Relaxed structures from a DFT study of bis(1,4-di-tert-butyl-1,4-diazabutadiene)cobalt adsorbed on hydroxylated α-Al2O3(0001), with 15.3 bridging OH per nm²

They can include metastable forms and reference structures, such as a clean host or a free molecule. Learned potentials proposed many of the starting structures, and made any amorphous part.

The free adsorbate (C20CoH40N4, net moment 1 μB), relaxed in r2SCAN+rVV10:
65
C20CoH40N4
Co 0.001 0 0
C 2.839 2.453 -1.875
C 2.662 1.203 -1.007
C 3.781 0.197 -1.301
C 2.713 1.605 0.464
N 1.354 0.567 -1.252
C 0.994 0.268 -2.5
C -0.243 -0.362 -2.668
N -0.945 -0.616 -1.563
C -2.273 -1.249 -1.677
C -2.203 -2.531 -2.513
C -2.742 -1.596 -0.268
C -3.255 -0.259 -2.314
H 2.884 2.21 -2.937
H 2.01 3.145 -1.717
H 3.768 2.962 -1.61
H 3.752 -0.125 -2.343
H 4.758 0.644 -1.106
H 3.672 -0.685 -0.668
H 3.689 2.029 0.71
H 1.943 2.345 0.687
H 2.534 0.739 1.106
H 1.623 0.497 -3.355
H -0.604 -0.625 -3.657
H -1.458 -3.213 -2.102
H -3.172 -3.034 -2.506
H -1.943 -2.327 -3.553
H -3.75 -2.016 -0.294
H -2.072 -2.325 0.191
H -2.748 -0.707 0.366
H -3.326 0.646 -1.708
H -4.25 -0.702 -2.389
H -2.929 0.025 -3.316
C -0.834 3.558 2.059
C -1.427 2.5 1.121
C -2.93 2.351 1.381
C -1.201 2.933 -0.325
N -0.766 1.195 1.306
C -0.678 0.672 2.53
C -0.07 -0.582 2.64
N 0.358 -1.146 1.509
C 1.037 -2.454 1.563
C 2.406 -2.29 2.233
C 1.228 -2.936 0.128
C 0.197 -3.481 2.33
H -1.268 4.535 1.84
H -1.034 3.332 3.107
H 0.247 3.622 1.923
H -3.441 3.304 1.23
H -3.361 1.617 0.699
H -3.118 2.018 2.404
H -1.566 2.169 -1.015
H -0.137 3.075 -0.521
H -1.723 3.869 -0.529
H -1.058 1.185 3.407
H 0.045 -1.063 3.606
H 3.016 -1.577 1.677
H 2.934 -3.246 2.264
H 2.299 -1.923 3.255
H 0.262 -3.089 -0.356
H 1.777 -2.195 -0.457
H 1.781 -3.878 0.112
H -0.802 -3.554 1.896
H 0.093 -3.219 3.383
H 0.669 -4.464 2.276

A slab (Al49C20CoH61N4O84, net moment 1 μB), relaxed in r2SCAN+rVV10 with the first 35 atoms held:
219
Lattice="12.5758 0 0 -6.2879 10.891 0 0 0 31" pbc="T T F"
Al 0.001 0 5
Al 8.085 1.556 5
Al 3.594 3.112 5
Al -0.897 4.668 5
Al 7.187 6.224 5
Al 2.696 7.78 5
Al -1.796 9.335 5
O 11.002 0.59 5.137
O 1.299 1.069 5.137
O 3.871 1.453 5.137
O 6.511 2.146 5.137
O 9.383 2.625 5.137
O -0.621 3.009 5.137
O 2.019 3.702 5.137
O 4.892 4.181 5.137
O 7.464 4.565 5.137
O -2.472 5.258 5.137
O 0.401 5.737 5.137
O 2.972 6.121 5.137
O 5.612 6.814 5.137
O -4.091 7.293 5.137
O -1.519 7.677 5.137
O 1.121 8.369 5.137
O 3.994 8.848 5.137
O 6.565 9.233 5.137
O -3.37 9.925 5.137
O -0.498 10.404 5.137
O 2.074 10.789 5.137
Al 5.391 1.038 6.002
Al 0.899 2.594 6.002
Al 8.984 4.149 6.002
Al 4.492 5.705 6.002
Al 0.001 7.261 6.002
Al -4.49 8.817 6.002
Al 3.594 10.373 6.002
Al 2.696 0.519 6.281
Al 10.78 2.075 6.28
Al 6.289 3.631 6.281
Al 1.797 5.187 6.281
Al -2.694 6.743 6.281
Al 5.39 8.298 6.281
Al 0.899 9.854 6.281
O 4.276 0.066 7.281
O 6.789 0.559 7.279
O 9.598 0.932 7.279
O -0.216 1.621 7.279
O 2.298 2.116 7.278
O 5.107 2.489 7.279
O 7.868 3.177 7.281
O 10.381 3.671 7.276
O 0.616 4.045 7.278
O 3.377 4.733 7.282
O 5.89 5.227 7.279
O 8.698 5.601 7.278
O -1.114 6.29 7.28
O 1.399 6.783 7.279
O 4.208 7.156 7.28
O 6.97 7.845 7.281
O -3.092 8.338 7.279
O -0.283 8.713 7.28
O 2.479 9.4 7.282
O 4.992 9.893 7.278
O -4.775 10.268 7.279
Al -0.898 4.666 8.148
Al 0.001 -0.001 8.15
Al 8.087 1.555 8.152
Al 3.595 3.11 8.151
Al 7.187 6.223 8.152
Al 2.696 7.777 8.153
Al -1.795 9.335 8.151
Al 5.39 1.039 8.612
Al 0.896 2.595 8.61
Al 8.98 4.151 8.611
Al 4.489 5.706 8.613
Al -0.002 7.261 8.612
Al -4.494 8.818 8.612
Al 3.591 10.373 8.612
O 8.36 0.119 9.464
O 11.188 0.477 9.464
O 1.113 0.965 9.464
O 3.871 1.676 9.462
O 6.696 2.033 9.472
O 9.195 2.519 9.464
O -0.625 3.232 9.455
O 2.204 3.589 9.472
O 4.707 4.075 9.469
O 7.462 4.788 9.465
O -2.29 5.149 9.463
O 0.215 5.631 9.463
O 2.97 6.342 9.468
O 5.795 6.702 9.47
O 8.297 7.188 9.465
O -1.52 7.902 9.466
O 1.303 8.256 9.472
O 3.807 8.743 9.468
O 6.565 9.456 9.465
O -3.186 9.815 9.467
O -0.683 10.301 9.469
Al 2.695 0.517 10.383
Al 10.78 2.075 10.383
Al 6.293 3.629 10.39
Al 1.794 5.181 10.395
Al -2.696 6.742 10.389
Al 5.392 8.298 10.39
Al 0.901 9.852 10.387
Al 12.555 0.024 10.72
Al 8.067 1.575 10.726
Al 3.576 3.13 10.72
Al -0.921 4.686 10.714
Al 7.163 6.244 10.723
Al 2.674 7.798 10.724
Al -1.818 9.356 10.721
O 6.946 0.441 11.621
O 9.612 1.093 11.558
O -0.423 1.548 11.621
O 2.456 1.995 11.608
H 0.316 2.18 11.632
O 5.117 2.652 11.568
O 7.667 3.096 11.635
O -2.054 3.561 11.59
O 0.614 4.209 11.565
O 3.176 4.65 11.636
O 6.04 5.109 11.613
O 8.703 5.772 11.572
O -1.317 6.212 11.615
O 1.552 6.665 11.614
H -0.566 6.83 11.637
O 4.215 7.324 11.572
O 6.764 7.766 11.63
O -2.952 8.229 11.6
H 7.519 8.38 11.649
O -0.28 8.883 11.58
O 2.274 9.32 11.63
O 5.144 9.783 11.614
H 3.029 9.933 11.645
O -4.771 10.442 11.573
O -2.217 10.876 11.632
H 4.822 0.602 11.65
H 8.423 3.709 11.652
H 3.931 5.263 11.65
H 7.367 0.147 12.434
H 2.866 1.682 12.419
H -1.698 3.299 12.442
H 6.435 4.826 12.441
H 1.957 6.372 12.434
H 5.547 9.496 12.437
H 9.822 1.311 12.465
H 5.286 2.897 12.478
H 0.718 4.457 12.488
H 8.85 6.037 12.48
H 4.378 7.588 12.478
H -2.602 7.97 12.455
H -0.133 9.206 12.469
H -4.619 10.728 12.475
H 1.056 1.817 13.822
H 3.288 3.199 13.836
H -2.171 6.39 13.776
H 9.385 2.504 14.011
H 2.107 4.78 13.987
H 0.398 6.621 14.062
H 11.096 2.128 14.364
H -0.663 8.333 14.565
H 1.988 0.611 14.749
C 10.216 2.685 14.699
H -2.123 3.75 14.657
C 1.305 4.769 14.721
C -2.656 6.524 14.748
H -3.37 7.353 14.699
C 1.346 1.495 14.825
C 0.367 5.808 14.781
H 4.049 2.025 14.923
C 3.416 2.916 14.882
H -3.212 5.613 14.98
H 9.135 0.341 15.438
H 0.442 1.216 15.37
H 3.938 3.731 15.39
C 2.081 2.618 15.57
N 1.185 3.789 15.619
C -0.995 8.191 15.595
H 7.687 2.464 15.701
N -0.556 5.743 15.74
C -1.589 6.795 15.817
H -1.751 8.95 15.804
H 10.79 0.351 16.069
C 9.811 2.284 16.115
C 9.786 0.755 16.213
H 8.429 3.942 16.338
H -0.142 8.357 16.257
C 8.418 2.853 16.414
Co -0.335 4.113 16.769
H 2.917 1.237 17.012
C 2.347 2.169 17.006
N 10.789 2.864 17.057
H 9.413 0.414 17.179
C -2.217 6.732 17.204
H -3.065 7.417 17.27
H 8.092 2.588 17.421
H -2.565 5.719 17.421
H 1.407 2.009 17.538
H 2.92 2.927 17.543
H 2.165 5.168 17.996
H -1.488 7.006 17.968
H 0.969 6.452 18.145
C 10.66 2.592 18.357
H 9.906 1.906 18.731
N -0.179 4.104 18.699
C 1.593 5.759 18.713
C -1.05 3.251 19.235
H 2.287 6.334 19.329
C 0.728 4.855 19.588
H 2.194 3.259 19.698
H -0.75 6.386 20.015
H -1.102 3.072 20.305
C 1.625 3.894 20.377
C -0.084 5.718 20.562
H 1.037 3.251 21.034
H 2.327 4.457 20.996
H -0.691 5.103 21.228
H 0.586 6.323 21.177

A slab (Al49C20CoH61N4O84, net moment 1 μB), relaxed in r2SCAN+rVV10 with the first 35 atoms held:
219
Lattice="12.5758 0 0 -6.2879 10.891 0 0 0 31" pbc="T T F"
Al 0.001 0 5
Al 8.085 1.556 5
Al 3.594 3.112 5
Al -0.897 4.668 5
Al 7.187 6.224 5
Al 2.696 7.78 5
Al -1.796 9.335 5
O 11.002 0.59 5.137
O 1.299 1.069 5.137
O 3.871 1.453 5.137
O 6.511 2.146 5.137
O 9.383 2.625 5.137
O -0.621 3.009 5.137
O 2.019 3.702 5.137
O 4.892 4.181 5.137
O 7.464 4.565 5.137
O -2.472 5.258 5.137
O 0.401 5.737 5.137
O 2.972 6.121 5.137
O 5.612 6.814 5.137
O -4.091 7.293 5.137
O -1.519 7.677 5.137
O 1.121 8.369 5.137
O 3.994 8.848 5.137
O 6.565 9.233 5.137
O -3.37 9.925 5.137
O -0.498 10.404 5.137
O 2.074 10.789 5.137
Al 5.391 1.038 6.002
Al 0.899 2.594 6.002
Al 8.984 4.149 6.002
Al 4.492 5.705 6.002
Al 0.001 7.261 6.002
Al -4.49 8.817 6.002
Al 3.594 10.373 6.002
Al 2.696 0.519 6.281
Al 10.78 2.075 6.281
Al 6.289 3.631 6.281
Al 1.797 5.187 6.28
Al -2.694 6.743 6.281
Al 5.39 8.298 6.281
Al 0.899 9.854 6.28
O 4.275 0.066 7.281
O 6.789 0.56 7.278
O 9.598 0.933 7.279
O -0.216 1.621 7.282
O 2.297 2.114 7.277
O 5.106 2.489 7.279
O 7.868 3.178 7.281
O 10.382 3.671 7.278
O 0.614 4.044 7.278
O 3.377 4.733 7.28
O 5.891 5.227 7.278
O 8.699 5.601 7.28
O -1.116 6.29 7.28
O 1.398 6.783 7.276
O 4.208 7.156 7.278
O 6.971 7.845 7.281
O -3.092 8.339 7.279
O -0.284 8.713 7.279
O 2.479 9.401 7.28
O 4.992 9.895 7.279
O -4.775 10.268 7.28
Al 3.594 3.111 8.15
Al -0.897 4.667 8.149
Al 8.086 1.555 8.151
Al 7.187 6.223 8.151
Al 2.695 7.778 8.15
Al -1.796 9.335 8.152
Al -6.286 10.889 8.152
Al 5.388 1.04 8.611
Al 0.896 2.593 8.61
Al 8.979 4.151 8.612
Al 4.489 5.707 8.611
Al -0.004 7.263 8.61
Al -4.494 8.817 8.613
Al 3.59 10.373 8.611
O 8.36 0.124 9.462
O 11.185 0.477 9.471
O 1.112 0.966 9.47
O 3.868 1.676 9.464
O 6.694 2.035 9.469
O 9.197 2.522 9.467
O -0.624 3.231 9.462
O 2.203 3.586 9.466
O 4.706 4.075 9.463
O 7.462 4.789 9.466
O -2.291 5.144 9.472
O 0.212 5.632 9.458
O 2.967 6.345 9.459
O 5.797 6.702 9.466
O 8.299 7.189 9.468
O -1.521 7.901 9.466
O 1.303 8.258 9.465
O 3.807 8.743 9.465
O 6.564 9.457 9.467
O -3.187 9.813 9.47
O -0.686 10.301 9.466
Al 2.696 0.518 10.386
Al 10.78 2.073 10.383
Al 6.288 3.631 10.39
Al 1.795 5.186 10.382
Al -2.693 6.74 10.392
Al 5.39 8.297 10.388
Al 0.899 9.856 10.382
Al 12.554 0.02 10.726
Al 8.062 1.58 10.723
Al 3.572 3.133 10.72
Al -0.916 4.683 10.718
Al 7.164 6.244 10.721
Al 2.671 7.798 10.722
Al -1.818 9.354 10.724
O 6.936 0.447 11.61
H 4.83 0.597 11.647
O 9.603 1.102 11.57
O -0.422 1.544 11.631
O 2.46 1.999 11.629
O 5.113 2.657 11.567
O 7.66 3.099 11.632
O -2.037 3.553 11.619
O 0.628 4.214 11.559
O 3.17 4.661 11.61
O 6.034 5.115 11.607
H 3.918 5.283 11.627
O 8.702 5.772 11.577
O -1.312 6.208 11.621
O 1.539 6.672 11.603
H -0.553 6.816 11.629
O 4.215 7.32 11.557
O 6.763 7.764 11.631
O -2.941 8.222 11.614
O -0.275 8.886 11.572
O 2.276 9.333 11.609
O 5.141 9.778 11.615
H 3.029 9.949 11.623
O -4.767 10.438 11.573
O -2.216 10.878 11.631
H 0.33 2.16 11.654
H 8.408 3.719 11.664
H 7.516 8.38 11.653
H 7.33 0.161 12.438
H 2.908 1.676 12.416
H -1.62 3.231 12.422
H 6.404 4.838 12.448
H -2.55 7.951 12.45
H 5.536 9.479 12.438
H 9.767 1.37 12.474
H 5.287 2.905 12.475
H 0.796 4.514 12.456
H 8.83 6.067 12.479
H 1.883 6.399 12.458
H 4.388 7.52 12.477
H -0.118 9.162 12.475
H -4.609 10.711 12.476
H 3.975 4.188 13.756
H 2.935 8.592 13.782
H -2.312 5.43 13.853
H -0.849 7.484 13.852
H -0.585 4.392 14.022
H 1.686 3.331 14.102
H 1.52 7.781 14.434
H 3.082 6.966 14.512
C 2.589 7.94 14.585
H 5.428 3.862 14.746
C 4.463 4.379 14.715
C 1.412 4.106 14.813
C 0.147 4.706 14.758
H 4.657 5.452 14.778
H -2.147 8.249 14.805
H 3.16 2 14.907
C -2.524 5.567 14.915
C -1.209 7.688 14.863
H -3.469 6.108 15.01
H 2.578 10.581 15.198
H 4.798 9.319 15.344
H 9.925 4.585 15.378
H -0.476 8.304 15.386
C -1.42 6.366 15.613
N -0.128 5.651 15.657
N 2.24 4.526 15.77
C 3.487 2.385 15.875
C 3.581 3.916 15.881
C 2.856 8.568 15.946
H 1.11 9.856 15.878
C 2.191 9.949 16.001
H 4.466 1.951 16.089
H 4.846 7.726 16.122
C 4.37 8.709 16.144
H 2.782 2.042 16.635
Co 1.425 5.963 16.778
N 2.289 7.677 16.975
H 2.383 10.451 16.95
C -1.836 6.664 17.05
H -2.728 7.294 17.066
H 4.61 9.184 17.096
C 4.192 4.377 17.2
H 5.22 4.019 17.289
H 4.192 5.468 17.259
H -2.057 5.739 17.585
H -1.031 7.181 17.58
H 3.615 3.997 18.044
H -0.43 4.097 18.114
H 1.154 3.348 18.293
C 2.395 8.012 18.262
H 2.862 8.939 18.581
N 1.343 5.984 18.715
C 0.322 3.791 18.844
C 1.882 7.105 19.194
H -0.11 3.032 19.498
C 0.798 4.99 19.66
H -1.16 5.922 19.746
H 2.745 4.138 20.108
H 1.93 7.315 20.259
C -0.383 5.587 20.433
C 1.881 4.534 20.644
H -0.069 6.442 21.035
H -0.812 4.84 21.104
H 1.489 3.749 21.295
H 2.22 5.355 21.277

A slab (Al49C20CoH61N4O84, net moment 1 μB), relaxed in r2SCAN+rVV10 with the first 35 atoms held:
219
Lattice="12.5758 0 0 -6.2879 10.891 0 0 0 31" pbc="T T F"
Al 0.001 0 5
Al 8.085 1.556 5
Al 3.594 3.112 5
Al -0.897 4.668 5
Al 7.187 6.224 5
Al 2.696 7.78 5
Al -1.796 9.335 5
O 11.002 0.59 5.137
O 1.299 1.069 5.137
O 3.871 1.453 5.137
O 6.511 2.146 5.137
O 9.383 2.625 5.137
O -0.621 3.009 5.137
O 2.019 3.702 5.137
O 4.892 4.181 5.137
O 7.464 4.565 5.137
O -2.472 5.258 5.137
O 0.401 5.737 5.137
O 2.972 6.121 5.137
O 5.612 6.814 5.137
O -4.091 7.293 5.137
O -1.519 7.677 5.137
O 1.121 8.369 5.137
O 3.994 8.848 5.137
O 6.565 9.233 5.137
O -3.37 9.925 5.137
O -0.498 10.404 5.137
O 2.074 10.789 5.137
Al 5.391 1.038 6.002
Al 0.899 2.594 6.002
Al 8.984 4.149 6.002
Al 4.492 5.705 6.002
Al 0.001 7.261 6.002
Al -4.49 8.817 6.002
Al 3.594 10.373 6.002
Al 2.696 0.519 6.281
Al 10.78 2.075 6.28
Al 6.289 3.631 6.281
Al 1.797 5.187 6.281
Al -2.694 6.743 6.281
Al 5.39 8.298 6.281
Al 0.899 9.854 6.281
O 4.275 0.066 7.281
O 6.789 0.559 7.279
O 9.597 0.932 7.279
O -0.215 1.621 7.279
O 2.298 2.116 7.278
O 5.107 2.489 7.28
O 7.868 3.177 7.281
O 10.382 3.67 7.276
O 0.616 4.045 7.278
O 3.377 4.733 7.282
O 5.89 5.227 7.279
O 8.698 5.6 7.278
O -1.113 6.289 7.279
O 1.4 6.783 7.279
O 4.208 7.156 7.28
O 6.969 7.845 7.281
O -3.092 8.339 7.278
O -0.283 8.712 7.279
O 2.478 9.4 7.282
O 4.992 9.894 7.278
O -4.775 10.268 7.279
Al 0.001 0 8.149
Al -0.898 4.666 8.147
Al 8.086 1.555 8.153
Al 3.595 3.11 8.152
Al 7.187 6.222 8.151
Al 2.697 7.778 8.152
Al -1.795 9.334 8.151
Al 5.387 1.038 8.613
Al 0.897 2.594 8.61
Al 8.979 4.149 8.61
Al 4.489 5.706 8.612
Al -0.002 7.262 8.611
Al -4.495 8.817 8.611
Al 3.59 10.374 8.612
O 8.36 0.12 9.467
O 11.186 0.482 9.463
O 1.113 0.966 9.465
O 3.868 1.677 9.465
O 6.694 2.034 9.472
O 9.194 2.519 9.464
O -0.62 3.232 9.459
O 2.203 3.589 9.47
O 4.705 4.076 9.469
O 7.46 4.787 9.463
O -2.287 5.146 9.457
O 0.217 5.632 9.464
O 2.972 6.344 9.466
O 5.795 6.701 9.471
O 8.296 7.187 9.463
O -1.522 7.899 9.462
O 1.304 8.256 9.474
O 3.806 8.743 9.467
O 6.562 9.457 9.464
O -3.19 9.811 9.471
O -0.685 10.299 9.465
Al 2.696 0.517 10.388
Al 10.78 2.075 10.383
Al 6.288 3.63 10.389
Al 1.798 5.184 10.385
Al -2.696 6.736 10.382
Al 5.39 8.299 10.388
Al 0.897 9.854 10.391
Al 12.553 0.024 10.718
Al 8.063 1.578 10.727
Al 3.571 3.13 10.725
Al -0.918 4.687 10.713
Al 7.168 6.242 10.723
Al 2.673 7.801 10.725
Al -1.82 9.35 10.722
O 6.938 0.446 11.615
H 4.826 0.596 11.646
O 9.605 1.102 11.57
O -0.426 1.541 11.63
O 2.45 1.996 11.616
O 5.114 2.658 11.571
O 7.666 3.103 11.635
O -2.05 3.557 11.584
H 8.419 3.72 11.636
O 0.619 4.213 11.57
O 3.172 4.653 11.63
O 6.04 5.115 11.615
H 3.929 5.264 11.65
O 8.708 5.766 11.562
O -1.324 6.205 11.616
O 1.559 6.662 11.621
H -0.576 6.825 11.644
O 4.216 7.327 11.575
O 6.767 7.769 11.624
O -2.944 8.216 11.61
H 7.525 8.38 11.632
O -0.278 8.884 11.567
O 2.272 9.321 11.635
O 5.126 9.787 11.594
H 3.026 9.936 11.648
O -4.774 10.439 11.572
O -2.217 10.875 11.624
H 0.323 2.161 11.658
H 7.328 0.158 12.444
H 2.854 1.706 12.437
H -1.681 3.287 12.427
H 6.435 4.825 12.441
H 1.988 6.349 12.422
H -2.56 7.892 12.43
H 9.787 1.354 12.475
H 5.276 2.915 12.478
H 0.775 4.487 12.474
H 8.888 5.986 12.479
H 4.379 7.595 12.479
H -0.142 9.153 12.476
H 5.472 9.547 12.455
H -4.633 10.731 12.473
H 0.249 7.386 13.694
H -3.309 9.547 13.714
H 6.797 8.959 13.764
H 7.288 7.03 14.017
H 9.616 3.167 14.109
H 8.132 4.688 14.321
H -1.357 7.882 14.27
H -1.39 3.946 14.382
C -0.465 7.297 14.514
H -0.775 6.253 14.588
H 2.601 0.093 14.684
C -3.423 9.922 14.733
C 10.427 3.299 14.83
C 8.027 6.806 14.78
C 6.734 9.299 14.8
H 6.442 10.352 14.801
C 8.509 5.499 14.942
H 1.277 9.362 14.868
H 10.876 2.322 15.027
H -2.463 9.839 15.245
H 2.105 7.022 15.321
H 5.956 8.724 15.309
H -0.321 9.874 15.443
C -4.493 9.142 15.504
N -4.06 7.734 15.605
C 0.548 9.256 15.677
C 0.142 7.784 15.822
N 9.422 5.295 15.892
H 7.941 3.01 16.022
C 9.914 3.925 16.132
C 1.384 6.942 16.138
H 1.114 5.891 16.257
H 1 9.639 16.593
C 8.789 3.058 16.708
H -0.69 4.594 16.72
Co -2.698 6.967 16.753
H 9.146 2.04 16.882
N -0.881 7.622 16.874
C -4.591 9.708 16.92
H -4.805 10.779 16.883
C -1.515 4.011 17.134
H 1.876 7.273 17.054
H -1.15 3.014 17.385
H 7.187 9.217 17.48
H -3.653 9.556 17.457
H 8.44 3.466 17.658
H -1.843 4.509 18.049
C -0.568 7.913 18.137
H 7.21 7.148 18.23
H 7.835 5.506 18.313
H 0.407 8.302 18.416
N -2.714 7.184 18.679
C 7.583 6.383 18.912
C -1.551 7.681 19.104
H 6.787 6.116 19.609
C -3.767 6.882 19.669
H -4.452 8.936 19.791
H 9.547 4.881 20.061
H -1.361 7.893 20.152
C -4.138 8.138 20.465
C -3.283 5.783 20.622
H 7.615 7.92 21.149
H -3.297 8.502 21.058
H -2.398 6.099 21.177
H 8.511 5.532 21.341

The free adsorbate (C20CoH40N4, net moment 1 μB), relaxed in r2SCAN+rVV10:
65
C20CoH40N4
Co 0.001 0.002 -0.003
C 4.17 0.133 -0.451
C 2.861 0.841 -0.814
C 3.1 2.35 -0.946
C 2.346 0.289 -2.14
N 1.823 0.598 0.205
C 2.096 0.838 1.489
C 1.063 0.619 2.406
N -0.102 0.198 1.912
C -1.22 -0.084 2.832
C -1.48 1.101 3.768
C -2.464 -0.334 1.986
C -0.898 -1.338 3.653
H 4.62 0.545 0.454
H 3.995 -0.932 -0.291
H 4.893 0.246 -1.262
H 3.45 2.773 -0.003
H 3.849 2.553 -1.714
H 2.174 2.856 -1.223
H 3.058 0.497 -2.942
H 2.199 -0.791 -2.074
H 1.385 0.738 -2.397
H 3.068 1.19 1.818
H 1.216 0.786 3.468
H -1.641 2.013 3.19
H -2.371 0.912 4.37
H -0.648 1.273 4.452
H -3.308 -0.611 2.622
H -2.73 0.561 1.421
H -2.286 -1.138 1.269
H -0.737 -2.192 2.992
H -1.722 -1.576 4.329
H 0.005 -1.194 4.249
C 0.487 -3.657 -1.998
C 0.01 -3.007 -0.695
C -1.128 -3.831 -0.083
C 1.177 -2.943 0.287
N -0.455 -1.627 -0.928
C -1.362 -1.391 -1.876
C -1.792 -0.069 -2.025
N -1.264 0.834 -1.197
C -1.652 2.25 -1.325
C -1.074 2.999 -0.128
C -3.176 2.41 -1.326
C -1.063 2.823 -2.619
H 0.917 -4.639 -1.79
H -0.329 -3.796 -2.707
H 1.251 -3.039 -2.472
H -0.797 -4.852 0.117
H -1.455 -3.384 0.858
H -1.986 -3.872 -0.757
H 0.879 -2.432 1.205
H 2.011 -2.387 -0.145
H 1.519 -3.948 0.539
H -1.759 -2.18 -2.507
H -2.522 0.198 -2.783
H -1.508 2.627 0.802
H -1.283 4.067 -0.209
H 0.007 2.855 -0.07
H -3.634 1.958 -2.207
H -3.607 1.942 -0.439
H -3.44 3.469 -1.321
H -1.441 2.287 -3.491
H 0.025 2.734 -2.61
H -1.322 3.879 -2.724
